Relaxed structures from a DFT study of the reaction InCl3(g) → InCl2* + Cl* (dissociative adsorption; the two halves go to neighbouring atoms of two dimers in one row) at whichever two nearby dimer atoms give the lowest path (bare Si and bare Si) on clean Si(001)-2×1

They can include metastable forms and reference structures, such as a clean host or a free molecule. Learned potentials proposed many of the starting structures, and made any amorphous part.

A slab (Cl3H32InSi112, net moment 2 μB), relaxed in r2SCAN+rVV10 with the first 64 atoms held:
148
Lattice="15.3748 0 0 0 15.3748 0 0 0 27.5" pbc="T T F"
H 1.922 0.789 6
H 5.766 0.789 6
H 9.609 0.789 6
H 13.453 0.789 6
H 1.922 3.055 6
H 5.766 3.055 6
H 9.609 3.055 6
H 13.453 3.055 6
H 1.922 4.633 6
H 5.766 4.633 6
H 9.609 4.633 6
H 13.453 4.633 6
H 1.922 6.899 6
H 5.766 6.899 6
H 9.609 6.899 6
H 13.453 6.899 6
H 1.922 8.476 6
H 5.766 8.476 6
H 9.609 8.476 6
H 13.453 8.476 6
H 1.922 10.742 6
H 5.766 10.742 6
H 9.609 10.742 6
H 13.453 10.742 6
H 1.922 12.32 6
H 5.766 12.32 6
H 9.609 12.32 6
H 13.453 12.32 6
H 1.922 14.586 6
H 5.766 14.586 6
H 9.609 14.586 6
H 13.453 14.586 6
Si 1.922 1.922 6.968
Si 5.766 1.922 6.968
Si 9.609 1.922 6.968
Si 13.453 1.922 6.968
Si 1.922 5.766 6.968
Si 5.766 5.766 6.968
Si 9.609 5.766 6.968
Si 13.453 5.766 6.968
Si 1.922 9.609 6.968
Si 5.766 9.609 6.968
Si 9.609 9.609 6.968
Si 13.453 9.609 6.968
Si 1.922 13.453 6.968
Si 5.766 13.453 6.968
Si 9.609 13.453 6.968
Si 13.453 13.453 6.968
Si 0 1.922 8.327
Si 3.844 1.922 8.327
Si 7.687 1.922 8.327
Si 11.531 1.922 8.327
Si 0 5.766 8.327
Si 3.844 5.766 8.327
Si 7.687 5.766 8.327
Si 11.531 5.766 8.327
Si 0 9.609 8.327
Si 3.844 9.609 8.327
Si 7.687 9.609 8.327
Si 11.531 9.609 8.327
Si 0 13.453 8.327
Si 3.844 13.453 8.327
Si 7.687 13.453 8.327
Si 11.531 13.453 8.327
Si 3.862 0.005 9.681
Si 7.643 0.003 9.676
Si 11.569 0.009 9.672
Si 15.329 0.002 9.682
Si 3.898 3.841 9.679
Si 7.668 3.842 9.695
Si 11.564 3.839 9.704
Si 15.347 3.843 9.69
Si 3.866 7.688 9.691
Si 7.645 7.689 9.686
Si 11.55 7.693 9.69
Si 15.325 7.688 9.686
Si 3.884 11.527 9.669
Si 7.668 11.528 9.68
Si 11.585 11.521 9.682
Si 15.343 11.53 9.676
Si 9.609 0.017 10.921
Si 1.947 3.844 10.941
Si 1.932 11.53 10.929
Si 9.631 11.505 10.944
Si 1.904 0 10.956
Si 9.61 3.835 11
Si 1.902 7.689 10.96
Si 9.591 7.713 10.968
Si 5.748 0.02 11.115
Si 13.444 0.009 11.131
Si 5.782 3.837 11.137
Si 5.756 7.683 11.136
Si 13.436 7.684 11.138
Si 5.769 11.52 11.103
Si 13.471 11.527 11.137
Si 13.464 3.841 11.15
Si 9.675 13.455 12.182
Si 1.919 1.928 12.277
Si 9.601 1.886 12.321
Si 1.922 5.76 12.279
Si 9.626 5.792 12.283
Si 1.886 9.626 12.267
Si 9.586 9.624 12.327
Si 1.898 13.438 12.262
Si 5.743 5.756 12.541
Si 5.775 9.613 12.531
Si 13.465 9.605 12.543
Si 5.771 13.456 12.467
Si 13.486 13.46 12.523
Si 5.751 1.921 12.562
Si 13.442 1.918 12.56
Si 13.447 5.766 12.553
Si 7.844 13.449 13.586
Si 3.741 9.636 13.745
Si 3.761 13.429 13.734
Si 11.454 13.458 13.728
Si 0.098 1.825 13.806
Si 3.729 2.047 13.821
Si 11.41 1.958 13.819
Si 3.733 5.64 13.823
Si 11.419 5.724 13.806
Si 7.776 5.803 13.769
Si 0.099 5.858 13.804
Si 0.108 9.542 13.804
Si 7.765 9.641 13.842
Si 11.441 9.611 13.791
Si 0.119 13.52 13.796
Si 7.757 1.836 13.858
Si 2.815 0.034 14.531
Si 2.812 7.65 14.537
Si 0.99 3.842 14.55
Si 8.726 3.831 14.57
Si 10.822 7.68 14.949
Si 0.684 11.533 14.903
Si 10.787 11.561 14.911
Si 10.799 15.352 14.918
Si 8.428 7.701 15.002
Si 3.07 11.538 14.96
Si 8.386 11.629 14.983
Si 8.402 15.24 15.019
Si 10.936 3.845 15.17
Si 0.601 7.692 15.227
Si 0.605 15.364 15.227
Si 3.215 3.843 15.295
In 7.705 13.41 16.846
Cl 7.658 7.659 16.931
Cl 3.922 11.568 16.855
Cl 6.502 13.525 18.855

A slab (Cl3H32InSi112), relaxed in r2SCAN+rVV10 with the first 64 atoms held:
148
Lattice="15.3748 0 0 0 15.3748 0 0 0 27.5" pbc="T T F"
H 1.922 0.789 6
H 5.766 0.789 6
H 9.609 0.789 6
H 13.453 0.789 6
H 1.922 3.055 6
H 5.766 3.055 6
H 9.609 3.055 6
H 13.453 3.055 6
H 1.922 4.633 6
H 5.766 4.633 6
H 9.609 4.633 6
H 13.453 4.633 6
H 1.922 6.899 6
H 5.766 6.899 6
H 9.609 6.899 6
H 13.453 6.899 6
H 1.922 8.476 6
H 5.766 8.476 6
H 9.609 8.476 6
H 13.453 8.476 6
H 1.922 10.742 6
H 5.766 10.742 6
H 9.609 10.742 6
H 13.453 10.742 6
H 1.922 12.32 6
H 5.766 12.32 6
H 9.609 12.32 6
H 13.453 12.32 6
H 1.922 14.586 6
H 5.766 14.586 6
H 9.609 14.586 6
H 13.453 14.586 6
Si 1.922 1.922 6.968
Si 5.766 1.922 6.968
Si 9.609 1.922 6.968
Si 13.453 1.922 6.968
Si 1.922 5.766 6.968
Si 5.766 5.766 6.968
Si 9.609 5.766 6.968
Si 13.453 5.766 6.968
Si 1.922 9.609 6.968
Si 5.766 9.609 6.968
Si 9.609 9.609 6.968
Si 13.453 9.609 6.968
Si 1.922 13.453 6.968
Si 5.766 13.453 6.968
Si 9.609 13.453 6.968
Si 13.453 13.453 6.968
Si 0 1.922 8.327
Si 3.844 1.922 8.327
Si 7.687 1.922 8.327
Si 11.531 1.922 8.327
Si 0 5.766 8.327
Si 3.844 5.766 8.327
Si 7.687 5.766 8.327
Si 11.531 5.766 8.327
Si 0 9.609 8.327
Si 3.844 9.609 8.327
Si 7.687 9.609 8.327
Si 11.531 9.609 8.327
Si 0 13.453 8.327
Si 3.844 13.453 8.327
Si 7.687 13.453 8.327
Si 11.531 13.453 8.327
Si 3.873 0.002 9.691
Si 7.652 -0.001 9.696
Si 15.326 0 9.675
Si 3.891 3.842 9.675
Si 7.655 3.847 9.685
Si 11.563 3.844 9.7
Si 15.341 3.842 9.691
Si 3.872 7.684 9.687
Si 7.649 7.685 9.693
Si 11.567 7.687 9.678
Si 15.329 7.686 9.672
Si 3.885 11.534 9.667
Si 7.654 11.531 9.674
Si 11.58 11.534 9.686
Si 15.344 11.534 9.687
Si 11.563 15.371 9.684
Si 1.9 0 10.942
Si 1.941 3.843 10.941
Si 1.902 7.687 10.94
Si 1.941 11.532 10.938
Si 9.612 11.528 10.934
Si 9.598 3.855 10.975
Si 9.618 7.685 10.95
Si 9.614 15.36 10.968
Si 13.449 -0.001 11.129
Si 5.769 3.842 11.128
Si 5.753 7.676 11.144
Si 13.452 7.686 11.12
Si 5.765 11.539 11.107
Si 13.466 11.54 11.147
Si 5.759 0.009 11.15
Si 13.457 3.84 11.153
Si 9.634 9.614 12.246
Si 1.921 1.922 12.269
Si 9.61 1.917 12.288
Si 1.922 5.765 12.267
Si 9.598 5.783 12.307
Si 1.923 9.611 12.264
Si 9.636 13.425 12.286
Si 1.92 13.451 12.266
Si 13.465 5.774 12.541
Si 5.729 9.625 12.507
Si 13.47 9.602 12.526
Si 5.742 13.446 12.532
Si 5.765 1.934 12.558
Si 13.455 1.909 12.553
Si 5.757 5.748 12.552
Si 13.454 13.469 12.552
Si 7.776 9.636 13.682
Si 11.439 9.579 13.743
Si 0.107 1.808 13.806
Si 11.431 1.807 13.815
Si 3.735 2.036 13.807
Si 7.789 2.033 13.825
Si 3.734 5.652 13.804
Si 7.783 5.669 13.797
Si 11.45 5.845 13.809
Si 0.11 5.879 13.802
Si 0.11 9.499 13.796
Si 3.732 9.724 13.8
Si 3.73 13.34 13.803
Si 7.77 13.419 13.779
Si 11.426 13.528 13.809
Si 0.108 13.564 13.801
Si 2.86 0.002 14.536
Si 0.98 3.843 14.537
Si 10.544 3.834 14.542
Si 2.859 7.688 14.532
Si 0.984 11.531 14.538
Si 8.721 0.029 14.554
Si 8.408 7.694 14.813
Si 8.469 11.494 14.936
Si 10.88 11.53 14.925
Si 10.846 7.735 15.104
Si 8.326 3.86 15.238
Si 3.202 3.845 15.267
Si 0.636 7.692 15.26
Si 3.212 11.53 15.269
Si 0.639 15.371 15.263
Si 10.932 15.359 15.256
Cl 7.84 11.292 16.924
Cl 11.517 11.438 16.903
In 9.154 8.078 17.229
Cl 9.489 8.398 19.503

A slab (Cl3H32InSi112), relaxed in r2SCAN+rVV10 with the first 64 atoms held:
148
Lattice="15.3748 0 0 0 15.3748 0 0 0 27.5" pbc="T T F"
H 1.922 0.789 6
H 5.766 0.789 6
H 9.609 0.789 6
H 13.453 0.789 6
H 1.922 3.055 6
H 5.766 3.055 6
H 9.609 3.055 6
H 13.453 3.055 6
H 1.922 4.633 6
H 5.766 4.633 6
H 9.609 4.633 6
H 13.453 4.633 6
H 1.922 6.899 6
H 5.766 6.899 6
H 9.609 6.899 6
H 13.453 6.899 6
H 1.922 8.476 6
H 5.766 8.476 6
H 9.609 8.476 6
H 13.453 8.476 6
H 1.922 10.742 6
H 5.766 10.742 6
H 9.609 10.742 6
H 13.453 10.742 6
H 1.922 12.32 6
H 5.766 12.32 6
H 9.609 12.32 6
H 13.453 12.32 6
H 1.922 14.586 6
H 5.766 14.586 6
H 9.609 14.586 6
H 13.453 14.586 6
Si 1.922 1.922 6.968
Si 5.766 1.922 6.968
Si 9.609 1.922 6.968
Si 13.453 1.922 6.968
Si 1.922 5.766 6.968
Si 5.766 5.766 6.968
Si 9.609 5.766 6.968
Si 13.453 5.766 6.968
Si 1.922 9.609 6.968
Si 5.766 9.609 6.968
Si 9.609 9.609 6.968
Si 13.453 9.609 6.968
Si 1.922 13.453 6.968
Si 5.766 13.453 6.968
Si 9.609 13.453 6.968
Si 13.453 13.453 6.968
Si 0 1.922 8.327
Si 3.844 1.922 8.327
Si 7.687 1.922 8.327
Si 11.531 1.922 8.327
Si 0 5.766 8.327
Si 3.844 5.766 8.327
Si 7.687 5.766 8.327
Si 11.531 5.766 8.327
Si 0 9.609 8.327
Si 3.844 9.609 8.327
Si 7.687 9.609 8.327
Si 11.531 9.609 8.327
Si 0 13.453 8.327
Si 3.844 13.453 8.327
Si 7.687 13.453 8.327
Si 11.531 13.453 8.327
Si 3.874 0 9.691
Si 15.326 0.001 9.672
Si 3.898 3.841 9.678
Si 7.661 3.846 9.689
Si 11.568 3.848 9.697
Si 15.347 3.845 9.69
Si 3.868 7.684 9.685
Si 7.65 7.684 9.693
Si 11.568 7.686 9.677
Si 15.326 7.686 9.675
Si 3.893 11.536 9.671
Si 7.66 11.533 9.677
Si 11.588 11.533 9.679
Si 15.353 11.532 9.685
Si 7.637 15.372 9.694
Si 11.545 15.37 9.687
Si 1.899 0.001 10.938
Si 1.945 3.843 10.941
Si 1.899 7.687 10.94
Si 9.62 7.68 10.95
Si 1.947 11.532 10.941
Si 9.627 11.529 10.927
Si 9.612 3.856 10.976
Si 9.591 15.354 10.971
Si 13.439 0.003 11.115
Si 5.776 3.832 11.137
Si 13.459 3.856 11.147
Si 5.749 7.675 11.138
Si 13.447 7.686 11.126
Si 5.773 11.548 11.119
Si 13.473 11.529 11.138
Si 5.751 0.004 11.16
Si 9.644 9.616 12.231
Si 1.921 1.92 12.267
Si 9.549 1.916 12.279
Si 1.916 5.765 12.268
Si 9.599 5.781 12.319
Si 1.919 9.61 12.266
Si 9.572 13.416 12.291
Si 1.921 13.455 12.266
Si 13.472 1.916 12.528
Si 5.749 5.749 12.547
Si 5.723 9.621 12.497
Si 13.462 9.601 12.534
Si 13.476 13.468 12.525
Si 5.778 1.927 12.574
Si 13.448 5.779 12.557
Si 5.763 13.448 12.56
Si 7.778 9.631 13.651
Si 0.109 1.81 13.804
Si 7.805 1.919 13.844
Si 11.44 1.933 13.771
Si 3.736 2.03 13.803
Si 3.728 5.652 13.804
Si 7.769 5.661 13.802
Si 0.103 5.882 13.804
Si 11.436 5.892 13.848
Si 0.104 9.499 13.799
Si 11.427 9.553 13.751
Si 3.731 9.721 13.801
Si 3.731 13.347 13.803
Si 11.447 13.433 13.762
Si 7.784 13.502 13.838
Si 0.11 13.567 13.804
Si 2.85 0.003 14.54
Si 0.978 3.848 14.536
Si 10.462 3.901 14.542
Si 2.856 7.687 14.533
Si 0.983 11.53 14.534
Si 10.414 15.371 14.548
Si 8.447 7.693 14.764
Si 8.426 11.498 14.909
Si 10.834 11.495 14.926
Si 8.221 0.011 15.224
Si 8.258 3.821 15.207
Si 10.852 7.76 15.194
Si 0.624 0.001 15.272
Si 3.199 3.84 15.262
Si 0.633 7.692 15.264
Si 3.207 11.534 15.262
Cl 7.853 11.173 16.925
Cl 11.501 11.47 16.893
In 8.79 8.231 17.222
Cl 9.197 8.518 19.484

A slab (Cl3H32InSi112), relaxed in r2SCAN+rVV10 with the first 64 atoms held:
148
Lattice="15.3748 0 0 0 15.3748 0 0 0 27.5" pbc="T T F"
H 1.922 0.789 6
H 5.766 0.789 6
H 9.609 0.789 6
H 13.453 0.789 6
H 1.922 3.055 6
H 5.766 3.055 6
H 9.609 3.055 6
H 13.453 3.055 6
H 1.922 4.633 6
H 5.766 4.633 6
H 9.609 4.633 6
H 13.453 4.633 6
H 1.922 6.899 6
H 5.766 6.899 6
H 9.609 6.899 6
H 13.453 6.899 6
H 1.922 8.476 6
H 5.766 8.476 6
H 9.609 8.476 6
H 13.453 8.476 6
H 1.922 10.742 6
H 5.766 10.742 6
H 9.609 10.742 6
H 13.453 10.742 6
H 1.922 12.32 6
H 5.766 12.32 6
H 9.609 12.32 6
H 13.453 12.32 6
H 1.922 14.586 6
H 5.766 14.586 6
H 9.609 14.586 6
H 13.453 14.586 6
Si 1.922 1.922 6.968
Si 5.766 1.922 6.968
Si 9.609 1.922 6.968
Si 13.453 1.922 6.968
Si 1.922 5.766 6.968
Si 5.766 5.766 6.968
Si 9.609 5.766 6.968
Si 13.453 5.766 6.968
Si 1.922 9.609 6.968
Si 5.766 9.609 6.968
Si 9.609 9.609 6.968
Si 13.453 9.609 6.968
Si 1.922 13.453 6.968
Si 5.766 13.453 6.968
Si 9.609 13.453 6.968
Si 13.453 13.453 6.968
Si 0 1.922 8.327
Si 3.844 1.922 8.327
Si 7.687 1.922 8.327
Si 11.531 1.922 8.327
Si 0 5.766 8.327
Si 3.844 5.766 8.327
Si 7.687 5.766 8.327
Si 11.531 5.766 8.327
Si 0 9.609 8.327
Si 3.844 9.609 8.327
Si 7.687 9.609 8.327
Si 11.531 9.609 8.327
Si 0 13.453 8.327
Si 3.844 13.453 8.327
Si 7.687 13.453 8.327
Si 11.531 13.453 8.327
Si 3.862 0.002 9.686
Si 11.542 -0.001 9.692
Si 15.312 0.001 9.68
Si 3.903 3.842 9.68
Si 7.672 3.845 9.688
Si 11.583 3.847 9.692
Si 15.354 3.843 9.684
Si 3.857 7.684 9.68
Si 7.634 7.687 9.682
Si 11.56 7.684 9.678
Si 15.318 7.684 9.676
Si 3.901 11.534 9.676
Si 7.669 11.534 9.684
Si 11.587 11.532 9.685
Si 15.357 11.533 9.682
Si 7.633 15.372 9.693
Si 1.891 0.001 10.94
Si 1.949 3.843 10.939
Si 1.892 7.686 10.942
Si 9.596 7.69 10.933
Si 1.951 11.531 10.939
Si 9.632 11.536 10.949
Si 9.628 3.858 10.967
Si 9.583 15.364 10.974
Si 5.74 0.002 11.144
Si 13.427 0.004 11.137
Si 5.789 3.835 11.136
Si 13.478 3.844 11.143
Si 5.737 7.679 11.124
Si 13.438 7.68 11.131
Si 5.783 11.542 11.129
Si 13.481 11.534 11.135
Si 9.634 9.606 12.244
Si 1.92 1.922 12.267
Si 9.61 1.926 12.287
Si 1.92 5.763 12.267
Si 9.635 5.793 12.286
Si 1.921 9.61 12.266
Si 9.598 13.437 12.307
Si 1.921 13.453 12.266
Si 5.744 5.758 12.535
Si 5.73 9.607 12.508
Si 13.471 9.605 12.525
Si 13.464 13.459 12.54
Si 5.766 1.922 12.56
Si 13.454 1.922 12.552
Si 13.455 5.762 12.55
Si 5.758 13.458 12.552
Si 7.778 9.589 13.682
Si 11.44 9.639 13.74
Si 0.107 1.816 13.805
Si 7.792 1.814 13.827
Si 3.733 2.03 13.805
Si 11.43 2.03 13.815
Si 3.73 5.653 13.805
Si 11.427 5.697 13.805
Si 7.772 5.791 13.782
Si 0.106 5.872 13.803
Si 0.107 9.5 13.799
Si 3.733 9.719 13.801
Si 3.733 13.344 13.802
Si 11.45 13.379 13.809
Si 7.784 13.546 13.8
Si 0.108 13.561 13.802
Si 2.849 -0.001 14.537
Si 10.534 0.009 14.546
Si 0.992 3.845 14.541
Si 2.853 7.688 14.533
Si 0.989 11.529 14.537
Si 8.736 3.813 14.558
Si 8.425 11.527 14.813
Si 8.468 7.724 14.933
Si 10.878 7.692 14.923
Si 10.86 11.484 15.107
Si 8.315 15.358 15.244
Si 0.626 0 15.262
Si 3.216 3.841 15.269
Si 10.948 3.862 15.253
Si 0.631 7.688 15.259
Si 3.216 11.532 15.265
Cl 11.516 7.79 16.899
Cl 7.834 7.921 16.921
In 9.151 11.151 17.233
Cl 9.476 10.826 19.508

A slab (Cl3H32InSi112), relaxed in r2SCAN+rVV10 with the first 64 atoms held:
148
Lattice="15.3748 0 0 0 15.3748 0 0 0 27.5" pbc="T T F"
H 1.922 0.789 6
H 5.766 0.789 6
H 9.609 0.789 6
H 13.453 0.789 6
H 1.922 3.055 6
H 5.766 3.055 6
H 9.609 3.055 6
H 13.453 3.055 6
H 1.922 4.633 6
H 5.766 4.633 6
H 9.609 4.633 6
H 13.453 4.633 6
H 1.922 6.899 6
H 5.766 6.899 6
H 9.609 6.899 6
H 13.453 6.899 6
H 1.922 8.476 6
H 5.766 8.476 6
H 9.609 8.476 6
H 13.453 8.476 6
H 1.922 10.742 6
H 5.766 10.742 6
H 9.609 10.742 6
H 13.453 10.742 6
H 1.922 12.32 6
H 5.766 12.32 6
H 9.609 12.32 6
H 13.453 12.32 6
H 1.922 14.586 6
H 5.766 14.586 6
H 9.609 14.586 6
H 13.453 14.586 6
Si 1.922 1.922 6.968
Si 5.766 1.922 6.968
Si 9.609 1.922 6.968
Si 13.453 1.922 6.968
Si 1.922 5.766 6.968
Si 5.766 5.766 6.968
Si 9.609 5.766 6.968
Si 13.453 5.766 6.968
Si 1.922 9.609 6.968
Si 5.766 9.609 6.968
Si 9.609 9.609 6.968
Si 13.453 9.609 6.968
Si 1.922 13.453 6.968
Si 5.766 13.453 6.968
Si 9.609 13.453 6.968
Si 13.453 13.453 6.968
Si 0 1.922 8.327
Si 3.844 1.922 8.327
Si 7.687 1.922 8.327
Si 11.531 1.922 8.327
Si 0 5.766 8.327
Si 3.844 5.766 8.327
Si 7.687 5.766 8.327
Si 11.531 5.766 8.327
Si 0 9.609 8.327
Si 3.844 9.609 8.327
Si 7.687 9.609 8.327
Si 11.531 9.609 8.327
Si 0 13.453 8.327
Si 3.844 13.453 8.327
Si 7.687 13.453 8.327
Si 11.531 13.453 8.327
Si 3.864 0 9.684
Si 11.547 -0.001 9.689
Si 15.316 0.002 9.68
Si 3.905 3.842 9.679
Si 7.676 3.844 9.692
Si 11.585 3.846 9.693
Si 15.356 3.842 9.687
Si 3.861 7.686 9.682
Si 7.632 7.687 9.685
Si 11.55 7.685 9.684
Si 15.317 7.684 9.676
Si 3.9 11.534 9.676
Si 7.659 11.534 9.678
Si 11.585 11.531 9.682
Si 15.361 11.534 9.68
Si 7.635 15.372 9.691
Si 1.895 0.001 10.94
Si 1.953 3.843 10.94
Si 1.893 7.687 10.939
Si 9.588 7.685 10.949
Si 1.952 11.533 10.942
Si 9.622 11.528 10.934
Si 9.636 3.854 10.974
Si 9.59 15.361 10.967
Si 5.74 -0.001 11.142
Si 13.43 0.009 11.136
Si 5.791 3.838 11.135
Si 13.479 3.841 11.145
Si 5.738 7.685 11.134
Si 13.436 7.677 11.129
Si 5.78 11.539 11.13
Si 13.481 11.54 11.125
Si 9.589 9.613 12.247
Si 1.926 1.921 12.267
Si 9.609 1.917 12.288
Si 1.923 5.765 12.266
Si 9.622 5.783 12.305
Si 1.923 9.609 12.266
Si 9.581 13.426 12.284
Si 1.925 13.455 12.268
Si 5.752 5.758 12.536
Si 5.746 9.614 12.523
Si 13.488 9.612 12.509
Si 13.474 13.462 12.535
Si 5.764 1.921 12.551
Si 13.453 1.921 12.561
Si 13.46 5.761 12.553
Si 5.764 13.455 12.55
Si 7.778 9.583 13.738
Si 11.443 9.631 13.689
Si 0.113 1.813 13.804
Si 7.787 1.81 13.815
Si 3.739 2.027 13.807
Si 11.426 2.029 13.83
Si 3.735 5.657 13.802
Si 11.433 5.676 13.801
Si 7.766 5.831 13.801
Si 0.111 5.873 13.802
Si 0.111 9.499 13.801
Si 3.737 9.719 13.8
Si 3.739 13.347 13.804
Si 11.445 13.43 13.779
Si 7.791 13.52 13.807
Si 0.114 13.565 13.805
Si 2.854 -0.001 14.542
Si 0.996 3.844 14.537
Si 8.685 3.83 14.545
Si 2.855 7.689 14.536
Si 0.992 11.53 14.534
Si 10.479 0.032 14.558
Si 10.802 7.693 14.827
Si 8.347 11.527 14.926
Si 10.758 11.5 14.937
Si 8.362 7.728 15.085
Si 10.903 3.863 15.244
Si 0.629 0.002 15.269
Si 3.219 3.844 15.263
Si 0.63 7.686 15.264
Si 3.214 11.531 15.26
Si 8.267 15.355 15.256
Cl 11.401 11.326 16.919
Cl 7.71 11.42 16.903
In 10.005 8.025 17.236
Cl 9.695 8.338 19.515
